Relaxed point defects in Al2MgSiP4 (Pmn21)

Each is one defect in a periodic cell, named by the atoms that it adds and removes. Nearby atoms may have rearranged, and its site needn't be the most stable one. Unless it was free, the lattice is the bulk crystal's, which may come from another functional.

Mg in place of one P atom (Al16Mg9P31Si8, charge +1), loosely relaxed in r2SCAN:
64
Lattice="7.8664 6.643 -6.3549 7.8664 -6.643 -6.3549 -7.8664 6.643 -6.3549" pbc="T T T"
P 7.803 5.467 -16.437
Mg 4.038 7.773 -15.955
Al 9.819 4.376 -15.894
Al 5.845 4.331 -15.831
Al 2.171 2.16 -13.968
P 7.877 1.335 -13.617
P 5.721 4.402 -13.466
P 10.003 4.399 -13.513
P 2.117 11.059 -13.496
P 4.044 0.923 -13.418
P 2.074 4.441 -13.428
P 3.951 7.614 -13.396
P 11.829 0.987 -13.271
Al 9.857 2.208 -12.672
Si 3.952 5.482 -12.655
Mg 7.876 5.545 -12.729
Al 2.01 8.832 -12.712
Al 5.902 2.212 -12.648
Mg 0.025 12.154 -12.608
Mg 0.921 2.799 -11.306
P 11.802 -1.276 -10.395
P 3.875 -1.185 -10.434
P 4.023 5.466 -10.409
P -1.848 8.811 -10.36
P -1.485 2.194 -10.289
P 5.9 2.202 -10.273
P 9.647 2.214 -10.305
P 1.84 8.823 -10.343
P 7.809 -0.932 -10.218
P 7.89 5.659 -10.176
P 0.093 5.668 -10.119
Mg 3.44 1.243 -9.606
Al 5.876 -2.13 -9.528
Al 9.754 -2.043 -9.497
Si 7.788 1.206 -9.528
Al -1.835 4.413 -9.483
Al 2.103 4.43 -9.506
Al 5.935 4.445 -9.509
Al 9.821 4.424 -9.509
Si 0.005 7.845 -9.521
Mg 3.939 7.76 -9.459
Si 0.327 0.921 -9.401
P 7.861 1.352 -7.285
P 7.889 -5.399 -7.222
P 0.046 1.286 -7.162
P 5.785 -2.216 -7.144
P -2.108 4.389 -7.116
P 2.155 4.4 -7.093
P 5.768 4.45 -7.122
P 3.914 0.97 -7.019
Si 3.943 -1.209 -6.364
Al 5.864 2.218 -6.375
Mg 0.014 5.595 -6.419
Al 5.895 -4.422 -6.293
Mg 7.807 -0.942 -6.317
Al -1.977 2.168 -6.321
Al 2.034 2.189 -6.27
Si -3.937 5.429 -6.341
Si 3.956 5.461 -6.287
P 3.993 -1.481 -4.124
P -1.847 2.275 -3.947
P 1.82 2.238 -3.767
Mg 4.057 0.856 -3.286
Si -0.084 1.158 -3.15

Mg in place of one P atom (Al16Mg9P31Si8, charge +3), relaxed in r2SCAN:
64
Lattice="7.8664 6.643 -6.3549 7.8664 -6.643 -6.3549 -7.8664 6.643 -6.3549" pbc="T T T"
P 7.914 5.703 -16.504
Mg 3.986 7.702 -15.883
Al 9.798 4.405 -15.849
Al 5.953 4.507 -15.835
Al 2.06 2.155 -14.179
P 7.859 1.303 -13.611
P 5.749 4.444 -13.475
P 9.964 4.415 -13.479
P 2.074 11.055 -13.502
P 2.051 4.4 -13.448
P 11.81 0.977 -13.346
P 3.924 7.606 -13.333
P 3.845 1.056 -13.134
Mg 7.873 5.628 -12.765
Al 5.91 2.244 -12.683
Al 9.852 2.197 -12.682
Si 3.923 5.453 -12.727
Al 1.986 8.841 -12.68
Mg 0.001 12.198 -12.67
Mg 1.99 2.535 -11.406
P 3.847 5.075 -10.477
P 3.894 -1.337 -10.447
P 11.795 -1.324 -10.388
P -1.722 2.203 -10.319
P 6.061 2.211 -10.307
P 9.705 2.181 -10.309
P 1.847 8.82 -10.304
P -1.771 8.921 -10.297
P 7.786 -0.979 -10.157
P 7.827 5.613 -10.219
P -0.064 5.673 -10.18
Si 0.196 1.261 -9.56
Mg -3.768 7.622 -9.567
Al 5.867 -2.249 -9.508
Al 9.739 -2.098 -9.545
Si 7.879 1.174 -9.498
Al -1.983 4.392 -9.499
Al 5.921 4.407 -9.468
Al 9.776 4.401 -9.516
Mg 3.928 7.608 -9.545
Si 0.011 7.854 -9.5
Mg 4.162 0.883 -9.386
Al 1.895 4.848 -9.257
P 7.842 -5.377 -7.293
P 7.87 1.322 -7.256
P 0.043 1.369 -7.283
P 5.721 -2.217 -7.14
P -2.158 4.444 -7.137
P 5.736 4.435 -7.108
P 2.098 4.459 -6.99
P 3.947 0.982 -6.912
Mg 7.787 -1.02 -6.383
Al -1.99 2.21 -6.372
Al 5.87 -4.414 -6.326
Si 3.905 -1.204 -6.317
Al 2.018 2.191 -6.335
Al 5.908 2.225 -6.313
Si -3.997 5.437 -6.34
Si 3.959 5.497 -6.274
Mg -0.079 5.612 -6.323
P 3.906 -1.35 -4.067
P -1.876 2.185 -4
P 1.775 2.201 -3.859
Si -0.122 1.093 -3.191

Mg in place of one P atom (Al16Mg9P31Si8, charge +5), relaxed in r2SCAN:
64
Lattice="7.8664 6.643 -6.3549 7.8664 -6.643 -6.3549 -7.8664 6.643 -6.3549" pbc="T T T"
P 7.866 5.688 -16.566
Al 5.898 4.524 -15.922
Al 9.833 4.524 -15.923
P 7.866 1.648 -13.742
P 5.724 4.498 -13.565
P 10.007 4.499 -13.566
P 2.149 11.132 -13.587
P 2.107 4.396 -13.514
P 3.838 7.608 -13.467
P 3.954 1 -13.402
P 11.779 1 -13.401
Al 1.967 8.926 -12.852
Al 1.982 2.165 -12.773
Si 3.901 5.476 -12.771
Mg 7.866 5.584 -12.783
Al 5.802 2.316 -12.735
Al 9.93 2.316 -12.735
P 3.946 -1.303 -10.512
P 11.786 -1.303 -10.512
P 3.954 5.43 -10.512
P -1.881 8.924 -10.468
P 1.881 8.924 -10.468
P -1.794 2.171 -10.399
P 1.796 2.168 -10.398
P 6.032 2.274 -10.393
P 9.7 2.274 -10.394
P 7.866 -0.957 -10.284
P 7.866 5.679 -10.266
Mg 3.97 1.033 -9.655
Mg 11.765 1.034 -9.657
Si 7.867 1.262 -9.647
Al 5.942 4.496 -9.592
Al 9.79 4.495 -9.592
Al 5.879 -2.161 -9.522
Al 9.853 -2.16 -9.522
Si 0.001 1.177 -9.512
Mg -3.917 7.748 -9.543
Mg 3.917 7.748 -9.542
Si 0 8.507 -9.54
Al -2.419 4.119 -9.426
Al 2.419 4.118 -9.427
P 7.866 1.377 -7.392
P 7.866 -5.347 -7.324
P 0 1.346 -7.263
P 5.76 -2.247 -7.159
P 5.718 4.489 -7.232
P 4.029 0.965 -7.111
P -2.057 4.415 -7.139
P 2.056 4.415 -7.139
Mg 7.866 -1.022 -6.823
Mg -0.001 5.963 -6.671
Al 5.899 2.284 -6.496
Al 5.884 -4.478 -6.419
Si 3.966 -1.167 -6.416
Al -2.126 2.074 -6.43
Al 2.126 2.075 -6.43
Si -3.919 5.498 -6.384
Si 3.919 5.497 -6.385
Mg 7.867 5.592 -6.414
Mg 0 3.502 -5.394
P 3.911 -1.213 -4.157
P -1.801 2.245 -4.029
P 1.8 2.246 -4.028
Si 0 1.141 -3.196

Mg in place of one P atom (Al16Mg9P31Si8, charge -1), loosely relaxed in r2SCAN:
64
Lattice="7.8664 6.643 -6.3549 7.8664 -6.643 -6.3549 -7.8664 6.643 -6.3549" pbc="T T T"
P 7.867 5.61 -16.589
Al 5.923 4.445 -15.87
Al 9.81 4.445 -15.868
P 7.867 1.283 -13.612
P 2.092 4.399 -13.517
P 5.821 4.546 -13.486
P 9.906 4.553 -13.483
P 2.155 11.078 -13.527
P 4.037 0.953 -13.379
P 11.702 0.966 -13.379
P 3.755 7.556 -13.371
Al 2.037 2.16 -12.801
Mg 7.854 6.238 -12.838
Al 5.917 2.281 -12.714
Al 9.815 2.287 -12.714
Si 3.892 5.425 -12.718
Mg 0.002 5.586 -12.691
Al 1.934 8.865 -12.697
P 3.941 -1.324 -10.464
P 11.795 -1.32 -10.464
P -1.843 2.175 -10.469
P 1.844 2.174 -10.467
P 3.926 5.316 -10.458
P 6.044 2.226 -10.334
P 9.688 2.227 -10.334
P 7.868 5.687 -10.264
P -1.805 8.861 -10.323
P 1.805 8.861 -10.321
P 7.867 -0.976 -10.2
P 0 5.621 -10.136
Si 0.001 1.155 -9.661
Mg 3.915 1.057 -9.563
Mg 11.819 1.059 -9.564
Al 5.936 4.458 -9.557
Al 9.799 4.457 -9.556
Al 5.917 -2.195 -9.522
Al 9.819 -2.194 -9.523
Si 7.867 1.191 -9.543
Al -1.97 4.345 -9.548
Al 1.971 4.345 -9.544
Mg -3.879 7.664 -9.536
Mg 3.884 7.666 -9.537
Si 0 7.802 -9.512
Mg -0.004 2.373 -7.479
P 7.866 -5.374 -7.272
P 7.863 1.311 -7.289
P 5.774 -2.235 -7.163
P 5.717 4.441 -7.174
P -2.079 4.17 -7.133
P 2.088 4.185 -7.128
P 4.099 0.919 -7.015
Al 5.833 -4.474 -6.447
Si 3.971 -1.213 -6.363
Si -3.85 5.411 -6.361
Si 3.86 5.427 -6.363
Mg 0.002 5.537 -6.395
Mg 7.868 5.559 -6.398
Al 5.925 2.225 -6.346
Al -2.162 1.872 -6.167
Al 2.159 1.904 -6.166
P 3.94 -1.327 -4.104
P -1.865 2.205 -3.845
P 1.873 2.206 -3.841
Si 0.003 1.16 -3.148

Mg in place of one P atom (Al16Mg9P31Si8, charge +2, atomic moments summing to 0.4 μB), loosely relaxed in r2SCAN:
64
Lattice="7.8664 6.643 -6.3549 7.8664 -6.643 -6.3549 -7.8664 6.643 -6.3549" pbc="T T T"
P 7.861 5.568 -16.457
Al 9.826 4.384 -15.882
Mg 3.997 7.75 -15.935
Al 5.897 4.402 -15.829
Al 2.174 2.128 -13.975
P 7.891 1.308 -13.627
P 5.735 4.407 -13.468
P 9.999 4.398 -13.507
P 2.12 11.055 -13.501
P 4.053 0.924 -13.407
P 2.061 4.411 -13.401
P 3.953 7.592 -13.378
P 11.814 0.967 -13.294
Al 5.922 2.21 -12.674
Al 9.859 2.202 -12.68
Si 3.947 5.456 -12.658
Mg 7.882 5.552 -12.725
Al 2.024 8.835 -12.708
Mg 0.03 12.153 -12.627
Mg 0.807 2.914 -11.404
P 11.798 -1.296 -10.381
P 3.891 -1.236 -10.447
P 3.972 5.364 -10.41
P -1.792 8.86 -10.35
P -1.563 2.204 -10.304
P 5.95 2.211 -10.295
P 9.657 2.212 -10.314
P 1.863 8.825 -10.338
P 7.813 -0.951 -10.186
P 0.032 5.655 -10.152
P 7.874 5.652 -10.174
Mg 3.665 1.146 -9.576
Mg -3.766 7.544 -9.635
Al 5.877 -2.163 -9.524
Al 9.75 -2.077 -9.49
Si 7.813 1.198 -9.527
Al -1.899 4.412 -9.479
Al 5.934 4.438 -9.492
Al 9.812 4.424 -9.511
Mg 3.945 7.707 -9.482
Si 0.029 7.851 -9.525
Si 0.282 1.055 -9.429
Al 2.019 4.55 -9.404
P 7.877 1.373 -7.289
P 7.882 -5.4 -7.224
P 0.06 1.295 -7.181
P 5.773 -2.231 -7.144
P -2.111 4.38 -7.117
P 5.76 4.445 -7.113
P 3.935 0.969 -6.996
P 2.133 4.397 -7.045
Si 3.939 -1.213 -6.358
Mg 7.786 -0.92 -6.375
Al 5.885 2.221 -6.363
Si -3.936 5.424 -6.352
Mg -0.014 5.589 -6.376
Al 5.864 -4.443 -6.32
Al -1.974 2.161 -6.327
Al 2.043 2.17 -6.257
Si 3.954 5.458 -6.277
P 3.966 -1.432 -4.116
P -1.85 2.247 -3.955
P 1.821 2.221 -3.766
Si -0.087 1.147 -3.151

Mg in place of one P atom (Al16Mg9P31Si8, charge +4, atomic moments summing to 0.4 μB), relaxed in r2SCAN:
64
Lattice="7.8664 6.643 -6.3549 7.8664 -6.643 -6.3549 -7.8664 6.643 -6.3549" pbc="T T T"
P 7.866 5.703 -16.569
Al 5.918 4.499 -15.933
Al 9.814 4.498 -15.933
P 7.866 1.619 -13.788
P 5.724 4.486 -13.569
P 10.009 4.486 -13.57
P 2.154 11.119 -13.581
P 2.088 4.424 -13.501
P 3.842 7.608 -13.481
P 3.947 1.008 -13.419
P 11.786 1.009 -13.419
Al 1.981 2.181 -12.778
Al 5.835 2.289 -12.764
Al 9.897 2.29 -12.764
Si 3.909 5.479 -12.772
Mg 7.866 5.575 -12.79
Al 1.978 8.915 -12.805
P 3.94 -1.296 -10.505
P 11.792 -1.296 -10.506
P 3.964 5.436 -10.512
P -1.795 2.201 -10.397
P 1.796 2.199 -10.397
P 6.04 2.27 -10.41
P 9.692 2.27 -10.41
P -1.845 8.943 -10.45
P 1.845 8.943 -10.45
P 7.866 -0.955 -10.273
P 7.866 5.68 -10.264
Mg 3.969 1.053 -9.665
Mg 11.764 1.053 -9.665
Si 7.866 1.258 -9.632
Al 5.94 4.483 -9.585
Al 9.793 4.483 -9.585
Mg 3.886 7.778 -9.583
Si 0 8.042 -9.646
Al 5.886 -2.142 -9.515
Al 9.846 -2.141 -9.515
Si 0 1.191 -9.525
Al -2.367 4.184 -9.435
Al 2.366 4.184 -9.435
P 7.866 1.382 -7.377
P 7.867 -5.351 -7.325
P 0 1.349 -7.268
P 5.713 4.476 -7.226
P 5.778 -2.22 -7.147
P 4.024 0.966 -7.126
P -2.053 4.429 -7.128
P 2.054 4.429 -7.129
Mg 7.866 -0.98 -6.62
Mg 0 5.993 -6.623
Al 5.889 2.273 -6.45
Al 5.886 -4.463 -6.423
Si 3.958 -1.163 -6.417
Al -2.128 2.086 -6.441
Al 2.128 2.086 -6.441
Si -3.925 5.508 -6.382
Si 3.925 5.509 -6.383
Mg 7.866 5.578 -6.414
Mg 0 3.518 -5.399
P 3.901 -1.207 -4.157
P -1.8 2.259 -4.032
P 1.8 2.259 -4.032
Si 0 1.148 -3.201
Mg 3.981 1.135 -3.228

Mg in place of one Si atom (Al16Mg9P32Si7, charge -1, atomic moments summing to 0.5 μB), loosely relaxed in r2SCAN:
64
Lattice="7.8664 6.643 -6.3549 7.8664 -6.643 -6.3549 -7.8664 6.643 -6.3549" pbc="T T T"
P 7.854 5.395 -16.609
Al 5.932 4.348 -15.912
Al 9.794 4.365 -15.913
Mg 3.98 7.695 -15.918
P 7.868 1.313 -13.637
P 5.755 4.406 -13.522
P 9.979 4.41 -13.523
P 2.125 4.484 -13.532
P 2.122 11.059 -13.52
P 3.94 0.973 -13.38
P 11.795 0.971 -13.379
P 3.964 7.644 -13.374
Al 5.874 2.198 -12.713
Al 9.861 2.2 -12.715
Al 2.017 2.266 -12.737
Si 3.959 5.488 -12.727
Mg 7.865 5.596 -12.726
Al 2.001 8.837 -12.713
P 3.912 -1.311 -10.46
P 11.82 -1.32 -10.463
P 3.987 5.378 -10.474
P 1.901 2.34 -10.438
P -1.937 2.355 -10.442
P 6.047 2.208 -10.334
P 9.687 2.206 -10.335
P -1.844 8.763 -10.342
P 1.844 8.781 -10.34
P 7.869 -0.976 -10.211
P 0.018 5.651 -10.186
P 7.872 5.662 -10.167
Mg 3.877 1.068 -9.573
Al 5.91 -2.17 -9.539
Al 9.825 -2.175 -9.535
Mg 0.002 1.078 -9.488
Si 7.868 1.169 -9.538
Al 5.929 4.437 -9.537
Al 9.812 4.434 -9.532
Al -1.962 4.476 -9.536
Al 2.003 4.458 -9.549
Mg 3.956 7.696 -9.548
Si 0.006 7.796 -9.538
P 7.871 -5.324 -7.254
P 7.867 1.317 -7.287
P 5.748 -2.158 -7.18
P -2.121 4.427 -7.151
P 2.125 4.425 -7.158
P 5.747 4.413 -7.169
P -0.001 1.307 -7.076
P 3.903 1 -7.024
Al 5.854 -4.381 -6.397
Si 3.912 -1.158 -6.377
Mg 7.87 -1.046 -6.369
Al 5.865 2.192 -6.36
Si -3.937 5.463 -6.356
Si 3.939 5.458 -6.359
Mg 0.004 5.582 -6.408
Mg 7.865 5.564 -6.371
Al -1.951 2.207 -6.29
Al 1.951 2.209 -6.295
P 3.901 -1.295 -4.123
P -1.827 2.248 -3.921
P 1.835 2.242 -3.924
Mg 3.914 1.036 -3.192
Si 0.003 1.195 -3.152

Al in place of one P atom (Al17Mg8P31Si8, charge -2), loosely relaxed in r2SCAN:
64
Lattice="7.8664 6.643 -6.3549 7.8664 -6.643 -6.3549 -7.8664 6.643 -6.3549" pbc="T T T"
P 7.866 5.558 -16.598
Al 5.92 4.424 -15.861
Al 9.813 4.426 -15.86
Mg 3.959 7.711 -15.886
P 7.867 1.24 -13.602
P 2.097 4.442 -13.536
P 5.814 4.514 -13.475
P 9.917 4.514 -13.474
P 2.092 11.089 -13.533
P 3.97 1.019 -13.397
P 11.762 1.018 -13.397
P 3.826 7.585 -13.335
Mg 7.865 6.139 -12.889
Al 2.011 2.211 -12.797
Al 5.912 2.249 -12.713
Al 9.821 2.249 -12.711
Si 3.908 5.437 -12.686
Mg 0.001 5.587 -12.683
Al 1.946 8.87 -12.698
P -1.831 2.147 -10.464
P 1.833 2.149 -10.464
P 3.905 -1.292 -10.449
P 11.827 -1.293 -10.449
P 3.872 5.246 -10.432
P 6.048 2.214 -10.326
P 9.684 2.214 -10.325
P 7.867 5.693 -10.287
P -1.817 8.842 -10.316
P 1.818 8.843 -10.315
P 7.867 -0.996 -10.231
P 0.001 5.622 -10.137
Si 0.002 1.108 -9.66
Al 5.903 -2.192 -9.555
Al 9.831 -2.193 -9.554
Al 5.93 4.458 -9.564
Al 9.804 4.46 -9.564
Mg 3.899 7.618 -9.568
Mg 3.908 1.068 -9.529
Si 7.867 1.162 -9.546
Si 0.001 7.792 -9.507
Al -1.859 4.271 -9.43
Al 1.862 4.273 -9.431
Al 0 2.163 -7.554
P 7.865 -5.356 -7.291
P 7.865 1.299 -7.286
P 5.772 -2.201 -7.182
P 5.777 4.448 -7.178
P -2.185 4.316 -7.077
P 2.183 4.318 -7.077
P 4.04 0.939 -6.977
Mg -0.001 5.423 -6.456
Al 5.853 -4.432 -6.441
Si -3.967 5.505 -6.356
Si 3.968 5.504 -6.356
Mg 7.868 5.576 -6.393
Si 3.96 -1.211 -6.332
Al 5.919 2.228 -6.344
Al -2.102 2.07 -6.242
Al 2.103 2.07 -6.242
P 3.996 -1.397 -4.078
P -1.86 2.201 -3.888
P 1.862 2.2 -3.888
Mg 3.968 0.974 -3.213
Si 0.001 1.167 -3.173

Al in place of one P atom (Al17Mg8P31Si8, charge -1, atomic moments summing to 0.3 μB), loosely relaxed in r2SCAN:
64
Lattice="7.8664 6.643 -6.3549 7.8664 -6.643 -6.3549 -7.8664 6.643 -6.3549" pbc="T T T"
P 7.867 5.627 -16.627
Al 5.937 4.444 -15.898
Al 9.797 4.445 -15.898
Mg 3.961 7.707 -15.904
P 7.868 1.29 -13.62
P 5.753 4.442 -13.517
P 9.979 4.442 -13.517
P 2.102 4.454 -13.522
P 2.114 11.068 -13.519
P 3.95 0.987 -13.381
P 11.783 0.986 -13.381
P 3.84 7.609 -13.356
Al 2.009 2.227 -12.771
Al 5.883 2.214 -12.716
Al 9.852 2.215 -12.714
Si 3.915 5.464 -12.711
Mg 0.001 5.598 -12.701
Mg 7.866 5.608 -12.686
Al 1.95 8.85 -12.702
P 3.918 -1.301 -10.464
P 11.816 -1.302 -10.463
P 3.924 5.322 -10.457
P -1.836 2.21 -10.433
P 1.837 2.209 -10.433
P 6.041 2.215 -10.337
P 9.692 2.214 -10.336
P -1.817 8.854 -10.327
P 1.817 8.854 -10.325
P 7.867 -0.979 -10.2
P 0.001 5.647 -10.154
P 7.867 5.669 -10.161
Si 0.001 1.164 -9.66
Mg 3.914 7.679 -9.55
Al 5.906 -2.181 -9.534
Al 9.828 -2.182 -9.534
Mg 3.907 1.064 -9.548
Si 7.866 1.18 -9.547
Al -1.952 4.387 -9.519
Al 1.952 4.386 -9.52
Al 5.916 4.438 -9.535
Al 9.817 4.438 -9.535
Si 0 7.816 -9.519
P 7.866 -5.32 -7.296
P 7.866 1.308 -7.293
Al 0 1.492 -7.32
P 5.767 -2.188 -7.167
P 5.753 4.427 -7.164
P -2.144 4.38 -7.134
P 2.144 4.38 -7.135
P 4.027 0.965 -7
Al 5.857 -4.415 -6.416
Si 3.952 -1.181 -6.357
Si -3.936 5.477 -6.365
Mg 0 5.526 -6.398
Si 3.936 5.476 -6.365
Mg 7.867 5.591 -6.433
Al -2.121 2.156 -6.266
Al 2.122 2.157 -6.266
Al 5.917 2.207 -6.348
P 3.943 -1.321 -4.103
P -1.858 2.234 -3.911
P 1.859 2.233 -3.91
Mg 3.954 1.036 -3.195
Si 0.001 1.2 -3.183

Al in place of one Mg atom (Al41Mg19P80Si20, charge +1), relaxed in r2SCAN:
160
Lattice="15.7328 0 0 7.8664 -6.643 -12.7098 7.8664 13.286 -6.3549" pbc="T T T"
P 19.668 5.336 -16.815
P 27.531 5.337 -16.815
P 13.916 2.221 -16.69
P 17.551 2.221 -16.689
P 21.785 2.216 -16.67
P 25.414 2.215 -16.67
P 23.6 5.675 -16.556
P 15.734 5.66 -16.545
Mg 19.66 1.062 -15.919
Mg 27.54 1.062 -15.919
Si 15.733 1.182 -15.893
Si 23.599 1.16 -15.896
Al 13.784 4.442 -15.889
Al 17.682 4.441 -15.889
Al 25.539 4.449 -15.896
Al 21.661 4.451 -15.897
Mg 19.674 7.694 -15.907
Mg 27.525 7.694 -15.906
Si 15.733 7.816 -15.886
Si 23.599 7.833 -15.892
P 23.598 1.189 -13.587
P 15.733 1.29 -13.635
P 15.733 7.944 -13.633
P 23.599 7.96 -13.637
P 9.873 -2.165 -13.48
P 13.552 -2.223 -13.522
P 17.912 -2.223 -13.522
P 21.592 -2.164 -13.482
P 13.612 4.423 -13.513
P 17.852 4.421 -13.512
P 21.506 4.421 -13.519
P 25.692 4.42 -13.518
P 11.796 0.993 -13.373
P 19.667 0.992 -13.373
P 11.794 7.616 -13.369
P 19.67 7.615 -13.37
Mg 15.733 -1.083 -12.756
Al 9.831 -4.447 -12.703
Al 13.734 -4.44 -12.708
Al 17.732 -4.44 -12.707
Al 21.635 -4.446 -12.703
Si 11.765 -1.15 -12.697
Si 19.701 -1.15 -12.697
Al 23.6 -1.045 -12.712
Al 13.757 2.204 -12.708
Al 17.709 2.203 -12.706
Al 21.601 2.203 -12.702
Al 25.597 2.203 -12.701
Si 11.791 5.453 -12.712
Si 19.675 5.452 -12.712
Mg 15.733 5.581 -12.73
Mg 23.6 5.608 -12.726
Al 13.745 8.842 -12.715
Al 17.72 8.841 -12.715
Al 21.611 8.845 -12.71
Al 25.588 8.845 -12.709
P 11.799 -1.292 -10.45
P 11.798 5.336 -10.455
P 19.669 5.336 -10.456
P 19.668 -1.293 -10.45
P 9.687 -4.434 -10.333
P 13.911 -4.423 -10.337
P 17.555 -4.423 -10.337
P 21.78 -4.435 -10.333
P 7.867 -0.976 -10.291
P 9.696 2.232 -10.334
P 13.914 2.22 -10.333
P 17.552 2.219 -10.332
P 21.771 2.232 -10.335
P 13.913 8.865 -10.338
P 17.554 8.865 -10.338
P 21.777 8.86 -10.335
P 25.422 8.86 -10.334
P 15.734 -0.977 -10.206
P 15.734 5.668 -10.187
P 23.6 5.67 -10.189
Al 9.826 -2.215 -9.55
Al 21.64 -2.215 -9.55
Si 7.867 1.207 -9.571
Mg 11.803 7.702 -9.552
Mg 19.664 7.703 -9.552
Al 13.795 -2.202 -9.535
Al 17.672 -2.203 -9.535
Mg 11.807 1.07 -9.541
Mg 19.66 1.07 -9.541
Si 15.733 1.183 -9.535
Al 13.788 4.444 -9.534
Al 17.679 4.443 -9.534
Al 9.812 4.459 -9.523
Al 21.655 4.459 -9.524
Si 15.733 7.833 -9.54
Si 23.599 7.832 -9.536
Al 9.814 11.085 -9.543
Al 13.787 11.085 -9.53
Al 17.68 11.084 -9.529
Al 21.653 11.085 -9.544
P 7.866 1.27 -7.312
P 15.733 1.302 -7.275
P 7.866 7.952 -7.279
P 15.733 7.971 -7.28
P 5.769 -2.215 -7.176
P 9.963 -2.216 -7.176
P 13.613 -2.218 -7.162
P 17.852 -2.219 -7.161
P 13.618 4.423 -7.156
P 17.847 4.422 -7.156
P 9.978 11.069 -7.166
P 13.617 11.084 -7.152
P 17.847 11.083 -7.151
P 21.486 11.071 -7.168
P 9.977 4.429 -7.148
P 21.487 4.43 -7.149
P 11.799 0.982 -7.008
P 19.665 0.981 -7.008
P 11.8 7.625 -7.005
P 19.664 7.626 -7.005
Si 11.792 -1.182 -6.37
Si 19.674 -1.182 -6.37
Mg 15.733 -1.063 -6.382
Al 5.886 2.197 -6.373
Al 9.847 2.196 -6.372
Al 13.747 2.203 -6.351
Al 17.719 2.202 -6.351
Si 11.805 5.462 -6.356
Si 19.661 5.463 -6.356
Mg 7.866 5.594 -6.368
Mg 15.733 5.598 -6.418
Al 9.852 8.848 -6.357
Al 21.614 8.849 -6.358
Si 11.789 12.111 -6.362
Si 19.677 12.112 -6.362
Mg 7.867 12.211 -6.376
Mg 15.733 12.252 -6.388
Mg 7.867 -1.068 -6.345
Al 13.745 8.854 -6.35
Al 17.721 8.854 -6.349
P 3.939 -1.311 -4.112
P 11.795 -1.311 -4.112
P 11.811 5.338 -4.093
P 19.656 5.338 -4.093
P 6.05 2.216 -3.993
P 9.684 2.216 -3.993
P 13.91 2.219 -3.966
P 17.556 2.219 -3.966
P 15.734 5.664 -3.869
P 7.868 -0.974 -3.817
P 15.734 -0.976 -3.842
P 7.868 5.657 -3.822
Mg 3.943 1.05 -3.213
Mg 11.791 1.05 -3.212
Si 7.866 1.191 -3.182
Si 15.733 1.179 -3.183
Al 5.912 4.437 -3.189
Al 9.822 4.436 -3.188
Al 13.808 4.447 -3.194
Al 17.66 4.446 -3.193
P 7.866 1.339 -0.925
P 15.733 1.291 -0.924
P 3.92 0.996 -0.667
P 11.812 0.996 -0.667
